Relaxed structures from a DFT study of these cases:
- an O vacancy with added N near the interface of amorphous HfO2 on amorphous InGa3Zn2O8
- an O vacancy near the interface of amorphous HfO2 on amorphous InGa3Zn2O8

They can include metastable forms and reference structures, such as a clean host or a free molecule. Learned potentials proposed many of the starting structures, and made any amorphous part.

A periodic cell (Ga30Hf40In10NO159Zn20, charge +3, net moment 2 μB), relaxed in r2SCAN:
260
Lattice="11 0 0 0 11 0 0 0 25.96" pbc="T T T"
Ga 0.903 4.831 0.206
O 0.629 1.269 0.388
Ga 1.856 9.29 0.562
O 4.554 5.695 0.701
O 0.676 7.897 0.73
O 4.333 10.948 0.674
O 10.272 5.786 0.933
O 3.515 8.419 0.923
Zn 4.788 1.864 0.987
In 9.76 2.39 1.115
O 7.671 9.918 1.336
Zn 7.282 0.817 1.724
O 1.854 5.46 1.709
O 7.231 5.836 1.666
Zn 7.121 7.926 1.818
In 9.773 9.809 1.861
O 1.021 10.284 1.922
Ga 1.416 1.238 2.131
O 6.237 2.58 2.137
Zn 5.76 4.543 2.067
Ga 4.535 9.731 2.117
O 3.171 1.977 2.167
Ga 0.519 6.74 2.27
O 9.117 7.768 2.311
O 0.612 2.981 2.392
O 9.331 0.824 2.503
Ga 8.922 5.539 2.516
In 3.483 6.728 2.477
O 8.906 3.668 2.558
Zn 2.665 3.792 2.703
O 5.264 8.027 2.869
O 5.788 0.015 3.01
O 1.71 7.819 3.168
O 4.284 4.864 3.364
O 3.346 10.122 3.469
Zn 7.572 2.803 3.626
O 10.601 5.747 3.555
Zn 4.078 0.967 3.684
Ga 1.502 9.624 3.727
Ga 0.21 4.027 3.891
O 1.184 0.698 4.045
O 10.331 9.608 4.023
O 8.161 6.032 4.243
In 10.104 0.769 4.523
In 9.111 7.894 4.48
Ga 6.778 10.592 4.478
O 1.942 4.236 4.571
Ga 5.501 7.826 4.718
O 7.147 8.828 4.686
O 3.492 6.853 4.869
O 8.042 0.919 4.959
O 10.273 2.925 5.03
O 6.633 3.513 5.092
Ga 3.519 5.002 5.162
O 3.717 1.89 5.268
Ga 7.233 5.152 5.516
O 1.662 9.329 5.607
O 5.901 6.378 5.735
O 5.911 0.153 6.006
In 1.946 1.123 5.991
Zn 5.107 2.819 6.135
Ga 2.797 8.013 6.089
O 4.614 8.623 6.364
O 9.767 7.849 6.46
O 10.841 0.284 6.575
Zn 0.022 9.29 6.662
Ga 7.487 1.017 6.779
Ga 10.524 3.326 6.797
O 4.134 4.454 6.846
Ga 4.774 10.304 7.133
O 1.157 2.603 7.257
O 10.509 5.077 7.302
O 7.922 5.185 7.257
Zn 5.686 7.155 7.444
O 3.079 10.97 7.439
O 6.349 2.263 7.555
O 9.163 2.252 7.572
Ga 9.111 6.594 7.627
O 2.082 7.437 7.695
O 8.347 10.694 7.837
Zn 0.955 5.899 8.077
Ga 9.965 0.572 8.244
O 7.408 7.59 8.303
In 7.765 3.552 8.569
Ga 4.272 4.581 8.749
O 0.415 9.814 8.689
O 5.799 10.34 8.654
Zn 1.886 2.423 8.939
O 4.589 6.546 8.945
Ga 7.463 9.364 8.906
Ga 2.236 10.254 8.919
Zn 5.541 1.395 9.152
O 3.841 2.796 9.207
O 10.215 6.906 9.198
O 2.351 5.397 9.438
Ga 2.87 7.334 9.431
O 3.517 9.102 9.592
O 6.101 4.511 9.654
O 2.093 0.692 10.03
O 7.271 1.933 9.977
Ga 10.748 8.679 10.035
O 9.945 0.969 10.095
O 8.964 9.286 10.19
In 6.336 6.561 10.279
O 8.891 4.151 10.393
O 0.969 2.977 10.583
Ga 9.583 5.871 10.639
O 1.377 7.824 10.623
O 6.434 8.784 10.581
Ga 4.864 9.829 10.746
O 4.999 0.66 10.87
Ga 8.316 0.845 11.018
Ga 1.712 4.583 11.013
Zn 0.575 0.509 11.17
In 3.461 1.951 11.225
Zn 7.104 3.421 11.272
O 8.175 6.802 11.274
O 3.418 4.059 11.625
O 0.09 5.323 11.573
Ga 7.979 8.749 11.744
In 10.174 3.081 11.876
O 0.171 9.685 11.895
O 5.092 6.65 11.953
O 7.857 10.63 12.307
O 8.174 2.128 12.464
Ga 1.189 8.135 12.506
O 4.4 9.34 12.455
Ga 3.937 5.464 12.621
N 6.286 4.332 12.784
O 2.822 1.001 12.933
O 10.967 1.386 12.851
O 2.28 6.443 12.935
O 10.622 7.397 13.248
Zn 5.627 8.057 13.246
O 1.29 3.731 13.343
O 7.537 8.253 13.456
Zn 10.387 10.518 13.474
O 9.629 4.234 13.58
Hf 0.259 5.501 13.714
Zn 3.372 10.263 13.695
O 6.793 4.53 13.907
Hf 7.49 0.85 14.104
Hf 1.587 1.97 14.147
O 1.99 8.703 14.181
O 4.154 5.307 14.469
Zn 8.93 7.557 14.49
O 5.841 2.054 14.846
O 9.019 10.783 14.841
Hf 3.064 7.097 14.922
O 0.631 0.078 15.03
O 4.908 7.953 15.065
O 6.184 10.58 15.195
O 8.59 2.221 15.303
O 9.802 5.98 15.281
O 3.311 2.541 15.366
Hf 5.091 3.837 15.431
Hf 8.665 4.224 15.38
O 1.462 5.788 15.397
O 3.179 10.651 15.579
O 0.671 2.456 15.977
Hf 10.098 1.077 16.149
Hf 4.739 0.736 16.237
O 7.871 7.743 16.299
Hf 1.395 9.609 16.307
O 6.89 4.713 16.364
Hf 6.196 8.924 16.402
O 2.653 7.9 16.699
O 10.865 7.999 16.673
Hf 0.137 5.981 16.904
O 9.863 4.281 17.026
Hf 2.281 2.985 17.19
O 4.375 3.923 17.256
O 10.451 10.435 17.341
O 6.114 1.386 17.639
Hf 9.182 8.624 17.747
O 4.945 9.992 17.661
O 5.44 7.448 17.752
O 3.593 1.589 17.877
O 1.626 4.731 17.927
Hf 6.793 6.037 17.929
O 7.598 9.875 17.865
O 9.589 1.747 17.994
O 2.183 10.109 18.02
Hf 3.564 8.286 18.503
O 1.207 2.003 18.641
O 8.376 6.94 18.751
Hf 5.313 2.877 18.874
Hf 10.423 3.471 18.913
O 10.763 5.892 18.92
O 1.651 7.747 19.213
Hf 6.553 0.113 19.304
Hf 10.129 0.25 19.326
O 6.022 4.863 19.25
Hf 2.768 0.524 19.445
O 3.71 6.403 19.522
O 10.12 8.996 19.488
O 8.845 4.353 19.83
O 7.002 2.206 19.867
Hf 1.711 5.779 19.875
O 4.76 1.018 20.037
O 3.472 9.569 20.136
O 0.876 10.9 20.302
O 8.381 10.924 20.262
O 4.187 3.464 20.429
O 10.013 2.012 20.482
O 0.71 3.999 20.456
Hf 9.462 6.244 20.476
Hf 0.891 8.876 20.704
O 6.233 9.742 20.91
Hf 4.646 5.353 21.129
O 2.478 1.653 21.203
O 0.304 6.845 21.3
Hf 7.789 3.31 21.369
O 8.251 7.597 21.385
Hf 0.649 2.262 21.606
O 2.618 5.654 21.7
O 6.588 4.899 21.814
O 5.318 7.176 21.934
Hf 4.478 9.095 21.912
Hf 8.16 9.579 21.854
O 10.312 9.517 22.003
Hf 4.303 2.063 22.085
O 9.028 5.235 22.233
O 2.338 8.466 22.155
O 6.315 2.205 22.522
O 4.332 0 22.561
O 4.239 4.025 22.89
Hf 7.199 6.598 22.881
O 8.779 2.699 23.043
Hf 1.675 6.775 23.114
O 0.528 3.441 23.194
O 0.492 0.903 23.266
O 7.187 8.642 23.458
O 8.693 10.689 23.548
Hf 10.701 10.155 23.849
Hf 9.678 4.332 23.955
O 0.334 8.193 23.968
O 4.338 8.915 24.039
O 3.225 1.719 24.061
Hf 7.165 2.14 24.443
O 5.846 5.93 24.421
O 3.152 6.358 24.392
O 0.347 5.762 24.496
O 8.619 6.381 24.508
Hf 3.953 10.849 24.594
O 6.108 0.269 24.704
Hf 1.312 2.164 24.711
Hf 4.176 4.449 24.819
O 1.952 10.256 24.971
O 8.064 3.862 25.136
Hf 7.506 9.903 25.173
O 5.451 2.967 25.394
Hf 10.214 7.317 25.404
Hf 4.683 7.428 25.374
O 2.368 3.811 25.504
O 10.719 3.459 25.566
O 9.622 9.346 25.568
Zn 7.256 5.483 25.766
O 8.258 1.202 25.913
O 6.398 8.262 25.942

A periodic cell (Ga30Hf40In10NO159Zn20, charge +1), relaxed in r2SCAN:
260
Lattice="11 0 0 0 11 0 0 0 25.96" pbc="T T T"
Ga 0.902 4.823 0.19
O 0.638 1.272 0.397
Ga 1.849 9.291 0.566
O 4.546 5.691 0.699
O 0.66 7.903 0.725
O 4.332 10.951 0.669
O 10.268 5.785 0.928
O 3.512 8.42 0.913
Zn 4.781 1.865 0.989
In 9.753 2.397 1.119
O 7.662 9.918 1.327
Zn 7.278 0.821 1.718
O 1.85 5.458 1.691
O 7.224 5.836 1.665
Zn 7.108 7.928 1.818
In 9.764 9.807 1.859
O 1.017 10.285 1.929
Ga 1.412 1.242 2.143
O 6.231 2.591 2.134
Zn 5.746 4.549 2.066
Ga 4.532 9.745 2.116
O 3.167 1.984 2.174
Ga 0.515 6.735 2.257
O 9.096 7.767 2.319
O 0.596 2.983 2.4
O 9.324 0.827 2.499
Ga 8.911 5.548 2.528
In 3.48 6.737 2.468
O 8.889 3.673 2.563
Zn 2.661 3.8 2.702
O 5.257 8.043 2.865
O 5.781 0.034 3.012
O 1.709 7.823 3.143
O 4.271 4.886 3.36
O 10.598 5.752 3.546
O 3.339 10.137 3.463
Zn 7.55 2.817 3.644
Zn 4.065 0.978 3.714
Ga 1.5 9.624 3.736
Ga 0.2 4.036 3.899
O 10.311 9.623 4.009
O 1.183 0.715 4.054
O 8.161 6.035 4.256
In 10.097 0.784 4.527
In 9.084 7.916 4.489
Ga 6.768 10.63 4.494
O 1.935 4.25 4.556
Ga 5.471 7.857 4.725
O 7.127 8.861 4.682
O 3.489 6.882 4.872
O 8.034 0.965 4.957
O 10.262 2.952 5.05
O 6.598 3.544 5.096
Ga 3.502 5.031 5.162
O 3.701 1.946 5.271
Ga 7.229 5.168 5.546
O 1.632 9.295 5.592
O 5.913 6.417 5.737
O 5.896 0.216 6.002
In 1.919 1.215 6.015
Ga 2.779 8.01 6.129
Zn 5.08 2.868 6.19
O 4.595 8.671 6.346
O 9.752 7.879 6.453
O 10.837 0.317 6.556
Zn 0.021 9.307 6.678
Ga 7.486 1.083 6.797
Ga 10.467 3.389 6.823
O 4.096 4.509 6.84
Ga 4.757 10.354 7.129
O 1.087 2.641 7.304
O 10.545 5.136 7.324
O 7.958 5.177 7.262
Zn 5.691 7.213 7.439
O 3.045 10.99 7.39
O 6.341 2.305 7.587
O 9.122 2.297 7.593
Ga 9.117 6.615 7.63
O 2.04 7.451 7.717
O 8.35 10.743 7.823
Ga 9.976 0.612 8.239
Zn 0.931 5.9 8.285
O 7.424 7.641 8.264
O 5.799 10.395 8.628
In 7.714 3.595 8.682
O 0.375 9.862 8.669
Ga 4.243 4.667 8.77
O 4.562 6.658 8.901
Ga 7.448 9.41 8.888
Ga 2.204 10.335 8.902
Zn 1.833 2.645 8.995
Zn 5.514 1.492 9.19
O 3.817 2.869 9.155
O 10.186 6.934 9.217
Ga 2.862 7.401 9.451
O 6.038 4.625 9.554
O 2.382 5.486 9.585
O 3.478 9.182 9.574
O 2.011 0.789 9.963
Ga 10.712 8.726 10.029
O 9.968 1.037 10.082
O 7.233 2.003 10.095
O 8.936 9.357 10.181
In 6.305 6.615 10.252
O 8.866 4.166 10.443
O 6.406 8.826 10.531
O 1.335 7.887 10.591
O 1.186 3.15 10.732
Ga 9.542 5.891 10.67
Ga 4.844 9.885 10.722
O 4.883 0.708 10.814
Ga 8.347 0.858 11.023
Zn 0.592 0.49 11.179
In 3.379 2.044 11.206
O 8.141 6.862 11.243
Ga 1.883 4.828 11.372
Zn 7.184 3.364 11.579
O 0.025 5.342 11.588
O 3.568 4.083 11.682
Ga 7.93 8.786 11.732
In 10.296 3.107 11.849
O 5.043 6.704 11.912
O 0.128 9.691 11.878
O 7.734 10.645 12.267
O 4.406 9.378 12.422
O 8.398 2.032 12.516
Ga 1.128 8.101 12.486
Ga 4.709 5.101 12.648
O 0.049 1.383 12.842
O 2.08 6.391 12.841
O 2.812 0.994 12.903
N 6.112 3.931 13.025
Zn 5.594 8.082 13.218
O 1.313 3.785 13.344
O 10.526 7.447 13.268
O 7.499 8.277 13.442
Zn 10.451 10.528 13.491
O 9.656 4.196 13.572
Hf 0.194 5.545 13.719
Zn 3.346 10.264 13.656
Hf 7.526 0.813 14.107
Hf 1.632 2.013 14.128
O 6.884 4.479 14.143
O 1.989 8.679 14.117
O 4.157 5.289 14.464
Zn 8.879 7.554 14.479
Hf 3.059 6.995 14.783
O 9.062 10.749 14.826
O 5.91 1.927 14.946
O 0.678 0.055 15.041
O 4.89 7.92 15.029
O 6.219 10.508 15.207
O 8.632 2.179 15.32
O 3.35 2.463 15.333
Hf 5.27 3.813 15.316
Hf 8.636 4.193 15.319
O 9.765 5.97 15.294
O 1.445 5.783 15.378
O 3.235 10.568 15.56
O 0.716 2.44 15.968
Hf 10.143 1.061 16.142
Hf 4.76 0.706 16.216
Hf 1.451 9.545 16.248
O 7.87 7.735 16.286
Hf 6.166 8.857 16.369
O 6.941 4.628 16.526
O 2.696 7.844 16.622
O 10.88 7.977 16.668
Hf 0.135 5.949 16.891
O 9.906 4.254 17.025
Hf 2.361 2.983 17.143
O 4.428 3.847 17.202
O 10.421 10.413 17.348
O 6.124 1.321 17.664
O 5.427 7.387 17.733
Hf 9.187 8.607 17.719
O 4.952 9.925 17.691
O 3.607 1.54 17.853
O 1.657 4.715 17.915
O 7.595 9.835 17.888
O 9.62 1.73 17.993
Hf 6.793 5.994 17.97
O 2.189 10.062 17.986
Hf 3.568 8.253 18.44
O 1.257 2.012 18.63
O 8.396 6.914 18.743
Hf 5.315 2.853 18.832
Hf 10.461 3.448 18.873
O 10.785 5.862 18.92
O 1.654 7.71 19.179
Hf 6.532 0.059 19.28
Hf 10.099 0.217 19.317
O 6.004 4.846 19.313
Hf 2.751 0.502 19.406
O 3.717 6.381 19.518
O 10.117 8.956 19.486
O 8.868 4.33 19.831
Hf 1.729 5.747 19.848
O 6.995 2.185 19.863
O 4.743 0.985 20.032
O 3.433 9.528 20.126
O 0.863 10.876 20.261
O 8.359 10.899 20.268
O 4.175 3.428 20.403
O 10.016 1.984 20.476
O 0.726 3.977 20.457
Hf 9.477 6.225 20.454
Hf 0.91 8.853 20.654
O 6.22 9.693 20.912
Hf 4.659 5.317 21.103
O 2.468 1.602 21.203
Hf 7.795 3.28 21.338
O 0.316 6.83 21.29
O 8.246 7.571 21.375
Hf 0.65 2.248 21.587
O 2.627 5.631 21.689
O 6.598 4.863 21.832
Hf 8.154 9.55 21.839
O 5.318 7.144 21.931
Hf 4.46 9.064 21.885
Hf 4.305 2.024 22.041
O 10.313 9.502 21.984
O 9.043 5.236 22.234
O 2.327 8.446 22.154
O 6.313 2.168 22.516
O 4.325 10.968 22.551
O 4.239 3.987 22.872
Hf 7.202 6.572 22.869
O 8.774 2.682 23.032
Hf 1.669 6.754 23.084
O 0.522 3.42 23.19
O 0.485 0.886 23.264
O 7.194 8.617 23.46
O 8.686 10.669 23.536
Hf 10.691 10.135 23.823
Hf 9.676 4.312 23.938
O 0.327 8.176 23.958
O 4.332 8.893 24.027
O 3.22 1.694 24.056
Hf 7.157 2.129 24.428
O 5.84 5.912 24.42
O 3.147 6.337 24.379
O 0.344 5.748 24.488
O 8.611 6.37 24.51
Hf 3.953 10.831 24.581
O 6.107 0.252 24.698
Hf 1.312 2.143 24.703
Hf 4.173 4.433 24.788
O 1.952 10.246 24.971
O 8.056 3.853 25.12
Hf 7.501 9.882 25.161
O 5.446 2.956 25.387
Hf 10.21 7.305 25.39
Hf 4.673 7.411 25.363
O 2.367 3.797 25.49
O 10.715 3.451 25.564
O 9.613 9.334 25.56
Zn 7.254 5.471 25.766
O 8.255 1.205 25.909
O 6.386 8.252 25.94

A periodic cell (Ga30Hf40In10NO159Zn20, charge +2, net moment 1 μB), relaxed in r2SCAN:
260
Lattice="11 0 0 0 11 0 0 0 25.96" pbc="T T T"
Ga 0.902 4.822 0.2
O 0.634 1.27 0.394
Ga 1.851 9.291 0.567
O 4.549 5.691 0.698
O 0.669 7.899 0.722
O 4.333 10.95 0.669
O 10.27 5.783 0.927
O 3.514 8.421 0.914
Zn 4.785 1.864 0.993
In 9.754 2.397 1.118
O 7.668 9.919 1.329
Zn 7.28 0.82 1.722
O 1.853 5.461 1.697
O 7.229 5.841 1.663
Zn 7.116 7.93 1.817
In 9.77 9.812 1.859
O 1.019 10.286 1.928
Ga 1.414 1.244 2.14
O 6.235 2.59 2.135
Zn 5.755 4.549 2.069
Ga 4.535 9.744 2.116
O 3.17 1.983 2.172
Ga 0.517 6.74 2.261
O 9.111 7.772 2.311
O 0.602 2.986 2.393
O 9.326 0.829 2.5
Ga 8.918 5.545 2.522
In 3.48 6.738 2.471
O 8.893 3.672 2.561
Zn 2.669 3.8 2.703
O 5.261 8.042 2.861
O 5.785 0.032 3.012
O 1.71 7.826 3.149
O 4.279 4.886 3.361
O 10.601 5.752 3.547
O 3.343 10.134 3.465
Zn 7.559 2.811 3.64
Zn 4.067 0.976 3.707
Ga 1.504 9.627 3.736
Ga 0.21 4.037 3.893
O 10.318 9.625 4.015
O 1.187 0.716 4.052
O 8.163 6.042 4.244
In 10.102 0.786 4.524
In 9.092 7.916 4.481
Ga 6.772 10.625 4.491
O 1.943 4.248 4.561
Ga 5.477 7.857 4.718
O 7.132 8.857 4.681
O 3.492 6.883 4.871
O 8.037 0.959 4.956
O 10.272 2.951 5.043
O 6.613 3.539 5.096
Ga 3.511 5.031 5.16
O 3.708 1.936 5.269
Ga 7.231 5.172 5.527
O 1.643 9.307 5.599
O 5.91 6.412 5.728
O 5.907 0.202 6.009
In 1.927 1.204 6.01
Ga 2.786 8.014 6.124
Zn 5.091 2.859 6.17
O 9.757 7.88 6.45
O 4.602 8.669 6.351
O 10.842 0.318 6.558
Zn 0.019 9.313 6.663
Ga 7.49 1.072 6.791
Ga 10.485 3.382 6.812
O 4.111 4.499 6.84
Ga 4.765 10.351 7.137
O 7.96 5.189 7.246
O 1.102 2.636 7.302
O 10.55 5.126 7.326
Zn 5.699 7.217 7.424
O 3.058 10.998 7.402
O 6.342 2.298 7.58
O 9.133 2.29 7.579
Ga 9.133 6.609 7.618
O 2.058 7.443 7.716
O 8.353 10.74 7.83
Ga 9.979 0.611 8.238
Zn 0.954 5.895 8.255
O 7.424 7.634 8.276
In 7.729 3.593 8.627
O 5.799 10.388 8.647
O 0.383 9.858 8.67
Ga 4.276 4.66 8.756
O 4.579 6.642 8.896
Ga 7.458 9.409 8.89
Ga 2.21 10.328 8.898
Zn 1.845 2.642 8.989
Zn 5.521 1.506 9.197
O 3.828 2.877 9.177
O 10.203 6.934 9.206
Ga 2.877 7.395 9.447
O 6.073 4.613 9.579
O 2.395 5.484 9.586
O 3.484 9.176 9.576
O 2.009 0.776 9.972
Ga 10.723 8.714 10.018
O 9.967 1.033 10.086
O 7.254 2.012 10.072
In 6.328 6.627 10.228
O 8.947 9.341 10.181
O 8.937 4.155 10.383
O 6.421 8.824 10.545
O 1.345 7.875 10.596
O 1.204 3.144 10.737
Ga 9.569 5.892 10.651
Ga 4.858 9.892 10.706
O 4.901 0.717 10.828
Ga 8.343 0.866 11.022
Zn 0.574 0.465 11.17
In 3.36 2.017 11.204
O 8.158 6.839 11.245
Ga 1.882 4.833 11.342
Zn 7.333 3.454 11.462
O 0.035 5.336 11.599
O 3.544 4.045 11.74
Ga 7.951 8.776 11.732
In 10.329 3.108 11.87
O 5.041 6.705 11.889
O 0.125 9.675 11.884
O 7.771 10.642 12.274
O 4.412 9.386 12.412
O 8.345 2.057 12.517
Ga 1.133 8.091 12.482
Ga 4.634 5.136 12.64
O 0.029 1.363 12.842
N 6.342 4.282 12.844
O 2.096 6.363 12.847
O 2.824 1.004 12.932
Zn 5.597 8.093 13.2
O 10.54 7.442 13.285
O 1.248 3.742 13.383
O 7.504 8.262 13.438
Zn 10.414 10.505 13.485
O 9.597 4.224 13.562
Hf 0.188 5.533 13.727
Zn 3.347 10.257 13.651
Hf 7.507 0.822 14.095
O 6.805 4.426 14.089
O 2.001 8.668 14.109
Hf 1.604 1.97 14.151
O 4.175 5.257 14.458
Zn 8.894 7.569 14.49
Hf 3.049 7.005 14.79
O 9.03 10.749 14.826
O 5.84 1.996 14.857
O 0.642 0.042 15.036
O 4.889 7.908 15.015
O 6.194 10.537 15.196
O 8.6 2.182 15.324
Hf 8.642 4.188 15.347
O 9.764 5.962 15.303
O 3.325 2.512 15.378
Hf 5.136 3.803 15.449
O 1.445 5.783 15.384
O 3.191 10.604 15.551
O 0.688 2.41 15.993
Hf 4.741 0.692 16.218
Hf 10.108 1.045 16.151
O 7.87 7.735 16.279
Hf 1.427 9.547 16.264
Hf 6.166 8.862 16.358
O 6.907 4.64 16.471
O 2.686 7.851 16.616
O 10.867 7.974 16.671
Hf 0.127 5.95 16.9
O 9.885 4.245 17.024
Hf 2.297 2.954 17.193
O 4.377 3.888 17.282
O 10.419 10.406 17.349
O 6.106 1.344 17.642
O 4.931 9.934 17.639
O 5.429 7.394 17.727
Hf 9.174 8.606 17.73
O 3.59 1.538 17.868
O 1.628 4.702 17.924
O 7.577 9.836 17.872
O 9.595 1.722 17.998
Hf 6.783 5.991 17.967
O 2.179 10.059 17.99
Hf 3.558 8.245 18.446
O 1.215 1.977 18.653
O 8.376 6.914 18.744
Hf 5.306 2.838 18.875
Hf 10.426 3.447 18.895
O 10.766 5.864 18.92
O 1.648 7.709 19.182
Hf 6.55 0.071 19.288
Hf 10.121 0.222 19.323
O 6.006 4.837 19.305
Hf 2.764 0.48 19.429
O 3.708 6.372 19.513
O 10.111 8.954 19.486
O 8.844 4.33 19.828
O 7 2.178 19.864
Hf 1.716 5.747 19.86
O 4.754 0.985 20.033
O 3.469 9.526 20.11
O 0.876 10.859 20.281
O 8.373 10.896 20.257
O 4.172 3.429 20.429
O 10.011 1.983 20.485
O 0.712 3.976 20.454
Hf 9.464 6.225 20.463
Hf 0.889 8.839 20.672
O 6.229 9.709 20.905
Hf 4.649 5.322 21.118
O 2.473 1.606 21.2
O 0.306 6.823 21.293
Hf 7.786 3.285 21.359
O 8.244 7.574 21.378
Hf 0.652 2.246 21.593
O 2.618 5.631 21.693
O 6.588 4.869 21.833
Hf 8.156 9.554 21.845
O 5.316 7.15 21.927
Hf 4.468 9.068 21.89
O 10.309 9.497 21.99
Hf 4.297 2.033 22.074
O 2.334 8.444 22.14
O 9.033 5.223 22.229
O 6.31 2.178 22.518
O 4.325 10.971 22.552
O 4.236 3.999 22.887
Hf 7.198 6.577 22.876
O 8.771 2.684 23.041
Hf 1.674 6.756 23.099
O 0.523 3.422 23.189
O 0.487 0.887 23.264
O 7.189 8.623 23.456
O 8.689 10.672 23.537
Hf 10.696 10.137 23.831
Hf 9.677 4.316 23.945
O 0.334 8.178 23.959
O 4.332 8.894 24.028
O 3.222 1.696 24.053
Hf 7.157 2.131 24.438
O 5.844 5.918 24.422
O 3.15 6.343 24.385
O 0.347 5.748 24.489
O 8.618 6.369 24.504
Hf 3.952 10.829 24.585
O 6.106 0.255 24.696
Hf 1.31 2.147 24.707
Hf 4.174 4.438 24.808
O 1.951 10.248 24.97
O 8.06 3.854 25.13
Hf 7.505 9.89 25.165
O 5.446 2.957 25.39
Hf 10.214 7.307 25.394
Hf 4.678 7.417 25.37
O 2.366 3.797 25.497
O 10.717 3.45 25.563
O 9.619 9.335 25.559
Zn 7.258 5.474 25.766
O 8.254 1.2 25.909
O 6.392 8.257 25.938
